Relaxed surfaces of CdZn4O5 (I-4)

Miller indices refer to the conventional cell with roughly a = 7.3 Å, c = 4.6 Å. A slab's termination, or an adsorbate's site, needn't be the most stable one. Unless it was free, the lattice is the bulk crystal's, which may come from another functional.

A (120) slab (7 Cd, 35 O and 28 Zn atoms), relaxed in r2SCAN+rVV10:
70
Lattice="4.6491 0 0 0 16.3284 0 0 0 24.4235" pbc="T T F"
O 3.2 0.045 7.151
O 3.539 9.66 7.26
Cd 2.436 11.423 7.344
O 3.583 13.164 7.263
O 3.438 3.302 7.375
O 3.391 6.524 7.418
Zn 2.517 1.711 7.538
Zn 2.543 14.68 7.488
Zn 2.528 4.901 7.598
Zn 2.528 8.15 7.628
Cd 4.635 16.326 8.809
Zn 4.639 3.292 8.915
O 1.048 4.934 8.851
Zn 4.646 6.579 8.901
Zn 4.613 9.764 8.887
Zn 4.614 13.041 8.915
O 1.224 14.547 8.899
O 1.216 1.772 8.977
O 1.137 8.178 8.975
O 1.026 11.402 9.006
O 3.352 9.821 10.434
Zn 2.287 11.466 10.531
O 3.454 13.058 10.539
Zn 2.306 1.638 10.627
O 3.579 3.14 10.595
O 3.595 6.672 10.604
Zn 2.309 8.164 10.591
Zn 2.295 14.659 10.561
O 3.356 16.307 10.633
Cd 2.307 4.909 10.656
O 1.002 14.716 12.036
Zn 4.61 13.052 12.141
Zn 4.606 0.049 12.152
O 1.138 1.633 12.212
O 1.251 8.032 12.23
Cd 4.612 9.797 12.212
O 1.251 11.562 12.193
Zn 4.606 3.216 12.271
Zn 4.61 6.542 12.283
O 1.002 4.878 12.388
O 3.579 0.126 13.829
Zn 2.306 1.628 13.796
O 3.356 3.287 13.79
Zn 2.309 11.431 13.833
O 3.595 12.922 13.82
Cd 2.307 14.685 13.767
Zn 2.295 4.935 13.863
O 3.454 6.536 13.885
Zn 2.287 8.128 13.892
O 3.352 9.773 13.99
O 1.216 1.494 15.447
O 1.026 8.193 15.418
O 1.137 11.416 15.448
O 1.224 5.047 15.524
Zn 4.614 6.553 15.508
Zn 4.613 9.83 15.537
Zn 4.646 13.015 15.522
Zn 4.639 16.302 15.508
Cd 4.635 3.268 15.615
O 1.048 14.66 15.572
Zn 2.528 11.445 16.795
Zn 2.528 14.693 16.826
Zn 2.517 1.554 16.885
Zn 2.543 4.914 16.935
O 3.391 13.07 17.006
O 3.438 16.292 17.048
Cd 2.436 8.171 17.08
O 3.583 6.43 17.16
O 3.539 9.934 17.164
O 3.2 3.22 17.272

A (312) slab (7 Cd, 35 O and 28 Zn atoms), relaxed in r2SCAN+rVV10 with the first 30 atoms held:
70
Lattice="5.6626 0 0 1.8457 13.3616 0 0 0 24.4885" pbc="T T F"
O 4.765 3.386 10.466
Zn 0.943 2.716 10.602
Zn 4.73 5.347 10.636
O 2.834 5.857 10.611
Cd 2.8 8.026 10.616
O 6.415 8.741 10.642
Zn 6.536 10.7 10.591
O 4.677 11.366 10.616
Zn 4.653 13.341 10.637
O 1.003 0.758 10.746
O 1.902 11.412 12.105
O 3.788 0.522 12.249
Zn 1.827 5.364 12.229
Zn 3.743 10.742 12.24
Zn 0.022 0.011 12.274
Cd 3.754 2.69 12.255
O 1.707 3.405 12.281
O 5.631 6.03 12.255
Zn 5.607 8.005 12.275
O 3.803 8.784 12.384
O 2.857 6.076 13.743
Zn 2.782 0.028 13.867
O 0.923 0.695 13.893
Zn 0.899 2.669 13.913
Zn 4.697 5.406 13.879
Zn 2.822 8.037 13.912
O 6.588 8.547 13.887
Cd 6.554 10.716 13.893
O 4.507 11.431 13.919
O 4.757 3.448 14.022
O 1.099 0.764 7.159
O 4.758 3.203 7.31
Cd 4.603 5.273 7.394
O 2.678 6.067 7.353
O 6.575 8.673 7.356
O 4.792 11.445 7.443
Zn 0.812 2.547 7.575
Zn 2.588 7.908 7.571
Zn 6.363 10.489 7.597
Zn 4.525 13.269 7.555
O 3.821 8.739 8.797
Cd 0.012 0.005 8.9
Zn 3.751 2.697 8.898
Zn 5.637 8.023 8.948
Zn 3.779 10.696 8.943
O 3.644 0.742 9.026
O 1.895 3.359 8.967
Zn 1.864 5.326 8.963
O 1.891 11.197 8.966
O 5.717 6.083 9.092
O 3.81 0.738 15.406
O 1.88 3.224 15.546
O 5.47 6.109 15.548
O 3.753 8.746 15.515
Zn 5.647 0.061 15.55
Zn 3.762 2.69 15.571
Cd 1.847 5.396 15.601
Zn 5.596 8.056 15.558
Zn 3.729 10.714 15.608
O 1.923 11.471 15.694
Zn 0.652 2.583 16.901
Zn 2.668 7.963 16.925
Zn 6.421 10.561 16.937
Zn 4.462 5.264 16.977
O 4.686 3.435 17.135
O 6.645 8.724 17.052
Cd 4.518 13.318 17.113
O 0.759 0.763 17.204
O 4.729 11.254 17.189
O 2.904 6.18 17.353

A (130) slab (10 Cd, 50 O and 40 Zn atoms), relaxed in r2SCAN+rVV10 with the first 38 atoms held:
100
Lattice="9.2981 0 0 2.3245 11.5459 0 0 0 25.9259" pbc="T T F"
Zn 4.645 2.731 10.884
Zn 9.294 2.731 10.884
O 1.052 4.35 11.235
O 5.701 4.35 11.235
Zn 4.653 6.004 11.386
Zn 9.303 6.004 11.386
O 5.922 7.501 11.54
O 10.571 7.501 11.54
Cd 4.649 9.237 11.808
Cd 9.298 9.237 11.808
O 5.922 10.972 12.077
O 10.571 10.972 12.077
Zn 2.329 0.924 12.23
Zn 6.978 0.924 12.23
O 3.377 2.578 12.382
O 8.026 2.578 12.382
Zn 2.32 4.196 12.732
Zn 6.969 4.196 12.732
O 3.487 5.773 12.963
O 8.136 5.773 12.963
Zn 2.32 7.349 13.194
Zn 6.969 7.349 13.194
O 3.377 8.968 13.544
O 8.026 8.968 13.544
Zn 2.329 10.622 13.696
Zn 6.978 10.622 13.696
O 1.273 0.574 13.849
O 5.922 0.574 13.849
Cd 4.649 2.309 14.118
Cd 9.298 2.309 14.118
O 1.273 4.045 14.386
O 5.922 4.045 14.386
Zn 4.653 5.542 14.539
Zn 9.303 5.542 14.539
O 5.701 7.196 14.691
O 10.35 7.196 14.691
Zn 4.645 8.815 15.042
Zn 9.294 8.815 15.042
Cd 8.324 0.965 7.071
O 6.285 1.527 7.387
O 1.008 1.588 7.363
Zn 5.041 2.868 7.79
O 5.503 4.7 7.784
O 1.063 4.925 7.836
Zn 9.667 3.249 7.926
Zn 4.866 6.351 8.308
Zn 9.575 6.493 8.401
O 5.733 7.99 8.366
O 10.422 8.137 8.384
Zn 4.875 9.583 8.784
Zn 2.243 1.227 8.861
Zn 9.472 9.654 8.869
O 5.673 11.242 8.862
O 10.356 11.309 8.942
O 3.629 2.69 9.13
Zn 6.871 1.339 9.245
O 8.233 2.843 9.238
Cd 6.966 4.595 9.403
Cd 2.468 4.492 9.493
O 3.565 6.336 9.769
O 8.209 6.342 9.762
Zn 2.351 7.864 9.893
Zn 6.963 7.852 9.881
O 3.372 9.517 10.041
O 7.978 9.522 10.061
Zn 6.875 11.148 10.342
Zn 2.369 11.168 10.406
O 1.193 1.186 10.623
O 5.74 1.125 10.742
O 10.392 10.418 15.18
O 5.837 10.365 15.304
Zn 2.355 0.375 15.53
Zn 6.887 0.403 15.577
O 3.351 2.036 15.887
O 8.001 2.017 15.866
Zn 2.322 3.688 16.044
Zn 6.995 3.69 16.034
O 3.543 5.218 16.158
O 8.233 5.198 16.164
Cd 7.118 7.035 16.438
Cd 2.316 6.975 16.52
O 3.576 8.732 16.684
Zn 2.21 10.242 16.692
O 8.285 8.833 16.798
O 1.042 0.282 17.004
O 5.693 0.262 17.056
Zn 4.864 1.903 17.118
Zn 9.485 1.959 17.084
Zn 6.896 10.293 17.059
O 5.771 3.463 17.538
Zn 4.904 5.089 17.522
O 1.088 3.511 17.566
Zn 9.54 5.168 17.621
Zn 5.008 8.324 17.996
O 5.701 6.649 18.091
O 10.163 6.824 18.147
Zn 9.698 8.66 18.139
O 10.932 10.011 18.545
O 5.652 9.981 18.562
Cd 3.669 10.6 18.859

A (110) slab (6 Cd, 30 O and 24 Zn atoms), relaxed in r2SCAN+rVV10:
60
Lattice="4.6491 0 0 0 10.327 0 0 0 29.8705" pbc="T T F"
Cd 0.157 0.744 7.595
O 4.041 2.795 7.601
O 0.995 9.146 7.765
Zn 0.208 7.553 8.423
Zn 2.577 2.37 8.672
O 0.93 5.841 8.707
Zn 0.07 4.149 8.903
O 3.256 0.596 9.152
Zn 2.239 9.309 9.293
O 3.404 7.785 9.733
O 1.129 2.639 9.828
Zn 2.283 6.175 10.068
O 3.355 4.554 10.412
Zn 0.011 1.09 10.464
O 0.992 9.78 10.793
Zn 4.591 8.209 11.308
Zn 2.326 3.155 11.351
O 1.277 6.801 11.72
O 3.562 1.746 11.92
Cd 4.566 5.149 12.154
Cd 2.343 10.323 12.401
O 1.225 3.545 12.889
O 3.586 8.621 12.939
Zn 2.27 7.215 13.374
Zn 0.019 2.112 13.486
O 3.385 5.687 13.936
O 1.023 0.535 14.061
Zn 2.313 4.122 14.417
Zn 4.619 9.256 14.499
O 3.431 2.582 14.935
O 1.168 7.745 14.935
Zn 4.619 6.234 15.372
Zn 2.313 1.041 15.453
O 1.023 4.628 15.809
O 3.385 9.803 15.934
Zn 0.019 3.051 16.384
Zn 2.27 8.276 16.497
O 3.586 6.869 16.931
O 1.225 1.618 16.981
Cd 2.343 5.167 17.469
Cd 4.566 0.015 17.717
O 3.562 3.418 17.95
O 1.277 8.69 18.151
Zn 2.326 2.009 18.52
Zn 4.591 7.282 18.562
O 0.992 5.71 19.077
Zn 0.011 4.073 19.406
O 3.355 0.61 19.458
Zn 2.283 9.315 19.802
O 1.129 2.525 20.043
O 3.404 7.705 20.138
Zn 2.239 6.182 20.578
O 3.256 4.567 20.718
Zn 0.07 1.015 20.967
Zn 2.577 2.794 21.198
O 0.93 9.649 21.164
Zn 0.208 7.937 21.448
O 0.995 6.345 22.105
O 4.041 2.368 22.27
Cd 0.157 4.419 22.276

A (312) slab (11 Cd, 55 O and 44 Zn atoms), relaxed in r2SCAN+rVV10 with the first 34 atoms held:
110
Lattice="5.6626 0 0 1.8457 13.3616 0 0 0 31.0414" pbc="T T F"
O 1.707 3.405 12.281
Zn 5.607 8.005 12.275
O 3.803 8.784 12.384
O 2.857 6.076 13.743
Zn 2.782 0.028 13.867
O 0.923 0.695 13.893
Zn 0.899 2.669 13.913
Zn 4.697 5.406 13.879
Zn 2.822 8.037 13.912
O 6.588 8.547 13.887
Cd 6.554 10.716 13.893
O 4.507 11.431 13.919
O 4.757 3.448 14.022
O 3.811 0.74 15.381
Zn 5.652 0.07 15.517
O 1.879 3.212 15.525
Cd 1.846 5.38 15.531
Zn 5.581 8.054 15.505
O 3.723 8.72 15.531
Zn 3.776 2.701 15.55
O 5.461 6.095 15.557
Zn 3.699 10.695 15.551
O 1.894 11.474 15.66
O 6.611 8.766 17.019
Zn 0.873 2.718 17.144
Cd 2.8 0.044 17.169
O 0.753 0.759 17.195
O 4.677 3.385 17.169
Zn 4.653 5.359 17.19
Zn 2.789 8.096 17.155
Zn 6.576 10.727 17.189
O 4.679 11.237 17.164
O 2.848 6.138 17.298
O 1.902 3.43 18.658
O 1.107 0.767 7.15
O 4.765 3.2 7.298
O 2.674 6.062 7.344
O 6.559 8.669 7.35
Cd 4.601 5.271 7.393
O 4.778 11.439 7.43
Zn 0.819 2.549 7.57
Zn 2.57 7.9 7.568
Zn 6.349 10.485 7.597
Zn 4.527 13.265 7.56
O 3.799 8.729 8.799
Zn 3.757 2.689 8.881
Zn 5.618 8.021 8.94
Zn 3.76 10.687 8.922
Cd 1.855 13.36 8.876
O 3.645 0.736 9.031
O 1.904 3.357 8.962
Zn 1.864 5.323 8.954
O 1.876 11.192 8.964
O 5.717 6.082 9.088
O 4.784 3.388 10.438
Zn 0.959 2.714 10.602
Zn 4.737 5.342 10.634
O 2.836 5.849 10.602
Cd 2.786 8.028 10.63
O 6.388 8.745 10.631
Zn 6.529 10.708 10.607
O 4.667 11.36 10.585
O 1.006 0.755 10.715
Zn 4.655 13.336 10.652
O 1.914 11.416 12.095
Cd 3.768 2.689 12.23
Zn 1.831 5.364 12.223
Zn 3.755 10.746 12.226
Zn 0.036 0.018 12.255
O 3.796 0.507 12.255
O 5.633 6.031 12.252
Zn 5.62 0.029 18.841
Zn 3.751 2.771 18.806
Zn 1.871 5.393 18.838
O 5.629 5.884 18.815
Cd 5.595 8.064 18.814
O 3.54 8.794 18.835
Zn 3.679 10.756 18.798
O 1.818 11.415 18.8
O 3.819 0.813 18.94
O 4.7 11.453 20.321
Zn 2.833 0.058 20.448
Cd 0.891 2.736 20.442
Zn 4.622 5.413 20.44
Zn 6.543 10.78 20.408
O 0.934 0.556 20.461
O 4.495 3.456 20.495
O 2.757 6.074 20.466
Zn 2.735 8.048 20.452
O 6.595 8.824 20.591
O 5.65 6.119 21.974
Zn 5.594 0.066 22.122
O 3.753 0.762 22.067
Zn 1.821 5.435 22.122
Zn 5.597 8.071 22.139
O 3.715 8.6 22.094
O 1.647 11.481 22.089
Zn 3.72 2.727 22.177
Cd 3.686 10.772 22.173
O 1.913 3.483 22.253
Zn 0.749 2.57 23.497
Zn 2.491 7.96 23.451
Zn 6.306 10.645 23.524
Zn 4.515 13.343 23.475
O 0.98 0.736 23.614
Cd 4.513 5.333 23.679
O 6.528 8.816 23.696
O 4.723 3.269 23.754
O 2.6 6.143 23.768
O 4.752 11.562 23.914

A (120) slab (11 Cd, 55 O and 44 Zn atoms), relaxed in r2SCAN+rVV10 with the first 34 atoms held:
110
Lattice="4.6491 0 0 0 16.3284 0 0 0 30.9548" pbc="T T F"
O 1.052 4.878 12.335
Zn 0.004 6.537 12.251
O 3.377 3.286 13.721
Zn 2.329 1.628 13.805
Zn 2.32 4.938 13.839
O 3.487 6.531 13.845
Zn 2.32 8.125 13.85
O 3.597 12.94 13.824
Cd 2.325 14.696 13.845
O 3.597 0.123 13.865
Zn 2.329 11.435 13.884
O 3.377 9.777 13.968
Zn 0.004 6.526 15.438
O 1.052 8.185 15.354
Zn 0.004 0.005 15.517
O 1.273 1.51 15.457
Cd 0 3.266 15.477
O 1.273 5.022 15.498
Zn 4.645 9.837 15.472
O 1.162 11.43 15.477
Zn 4.645 13.023 15.483
O 1.052 14.675 15.601
O 3.377 13.083 16.987
O 3.487 0 17.11
Zn 2.32 1.593 17.116
Zn 2.329 4.904 17.15
O 3.597 6.408 17.09
Cd 2.325 8.164 17.11
O 3.597 9.92 17.131
Zn 2.329 11.425 17.071
Zn 2.32 14.735 17.105
O 3.377 3.245 17.233
O 1.052 1.653 18.62
Zn 0.004 16.323 18.703
O 3.233 0.044 7.165
O 3.464 3.301 7.342
O 3.572 9.671 7.251
O 3.609 13.173 7.295
O 3.42 6.528 7.386
Cd 2.464 11.43 7.371
Zn 2.545 1.712 7.531
Zn 2.566 14.687 7.52
Zn 2.558 4.903 7.556
Zn 2.561 8.156 7.597
Cd 0.007 0 8.832
O 1.077 4.936 8.809
Zn 0.022 3.292 8.875
Zn 0.031 6.584 8.866
O 1.168 8.183 8.945
Zn 4.643 9.77 8.88
Zn 4.642 13.049 8.943
O 1.252 14.555 8.935
O 1.247 1.772 8.971
O 1.053 11.408 9.029
O 3.378 9.828 10.423
Zn 2.33 1.636 10.626
O 3.608 3.135 10.554
Cd 2.351 4.913 10.604
O 3.633 6.677 10.573
Zn 2.341 8.164 10.558
Zn 2.313 11.472 10.559
O 3.482 13.063 10.565
Zn 2.318 14.662 10.602
O 3.384 16.309 10.662
O 1.037 14.719 12.083
Zn 4.63 0.044 12.183
O 1.163 1.628 12.213
Zn 4.647 3.221 12.214
O 1.281 8.034 12.192
Cd 4.645 9.8 12.192
O 1.28 11.565 12.223
Zn 4.642 13.058 12.161
Zn 4.647 3.31 18.74
O 1.163 4.904 18.742
O 1.28 11.295 18.732
Zn 4.63 6.488 18.771
Zn 4.642 9.802 18.794
Cd 4.645 13.059 18.763
O 1.281 14.826 18.762
O 1.037 8.14 18.872
Zn 2.33 4.895 20.329
O 3.384 6.551 20.293
Cd 2.351 1.618 20.351
O 3.608 3.397 20.401
Zn 2.318 8.198 20.353
O 3.482 9.797 20.39
Zn 2.313 11.387 20.396
Zn 2.341 14.696 20.397
O 3.633 16.183 20.382
O 3.378 13.032 20.532
O 1.053 11.452 21.926
O 1.247 4.759 21.984
O 1.252 8.304 22.02
Zn 4.642 9.811 22.012
O 1.168 14.677 22.009
O 1.077 1.595 22.145
Zn 0.022 3.239 22.079
Cd 0.007 6.531 22.123
Zn 4.643 13.09 22.075
Zn 0.031 16.276 22.089
Zn 2.558 1.628 23.399
Zn 2.545 4.82 23.424
Zn 2.566 8.173 23.435
Zn 2.561 14.704 23.358
O 3.42 0.003 23.569
O 3.464 3.23 23.613
Cd 2.464 11.43 23.583
O 3.609 9.687 23.66
O 3.572 13.188 23.704
O 3.233 6.487 23.79
